Relaxed point defects in Sc6N5 (C2/m)

Each is one defect in a periodic cell, named by the atoms that it adds and removes. Nearby atoms may have rearranged, and its site needn't be the most stable one. Unless it was free, the lattice is the bulk crystal's, which may come from another functional.

One interstitial Li atom (LiN30Sc36), relaxed in r2SCAN with the lattice free:
67
Lattice="0 9.6085 0 -8.3375 -4.8043 -0.0085 -0.9446 4.8043 10.4376" pbc="T T T"
Sc -4.666 -1.661 1.229
Sc -7.327 -0.001 1.21
Sc -1.779 -0.001 1.188
Sc -4.666 1.659 1.229
Sc -4.541 4.803 1.218
Sc -7.455 -3.131 1.257
Sc -7.455 3.129 1.257
Sc -1.893 3.133 1.252
Sc -1.893 6.474 1.252
N -6.48 -1.584 2.571
N -6.48 1.582 2.571
N -0.951 1.605 2.575
N -3.693 3.183 2.573
N -3.693 6.423 2.573
N -0.951 8.001 2.575
Sc -8.292 -1.686 3.903
Sc -5.655 -0.001 3.947
Sc -8.292 1.685 3.903
Sc -2.741 1.678 3.91
Sc -5.424 2.966 3.861
Sc -8.63 4.803 3.883
Sc -5.424 6.641 3.861
Sc -2.741 7.928 3.91
Sc -2.886 4.803 3.951
Li -6.511 4.803 4.372
N -7.423 -0.001 5.187
N -4.625 1.573 5.205
N -7.403 3.237 5.163
N -1.863 3.204 5.196
N -4.696 4.803 5.166
N -7.403 6.369 5.163
N -1.863 6.402 5.196
N -4.625 8.033 5.205
N -1.898 9.608 5.201
Sc -0.851 4.803 6.434
Sc -6.545 1.679 6.472
Sc -3.755 3.127 6.48
Sc -3.755 6.479 6.48
Sc -6.545 7.928 6.472
Sc -0.981 7.933 6.479
Sc -3.637 9.608 6.46
Sc -0.981 11.283 6.479
Sc -6.396 4.803 6.606
N -8.345 1.605 7.792
N -5.565 3.197 7.814
N -5.565 6.41 7.814
N -8.345 8.001 7.792
N -2.787 7.999 7.803
N -2.787 11.216 7.803
Sc -7.383 3.12 9.14
Sc -7.383 6.487 9.14
Sc -1.816 6.479 9.128
Sc -4.596 7.938 9.13
Sc -4.596 11.277 9.13
Sc -1.816 12.737 9.128
Sc -4.712 4.803 9.184
Sc -7.506 9.608 9.168
Sc -1.946 9.608 9.17
N -9.273 -0.001 10.409
N -6.5 1.595 10.417
N -9.276 3.199 10.408
N -3.717 3.202 10.406
N -6.496 4.803 10.41
N -9.276 6.408 10.408
N -3.717 6.405 10.406
N -6.5 8.012 10.417
N -3.721 9.608 10.412
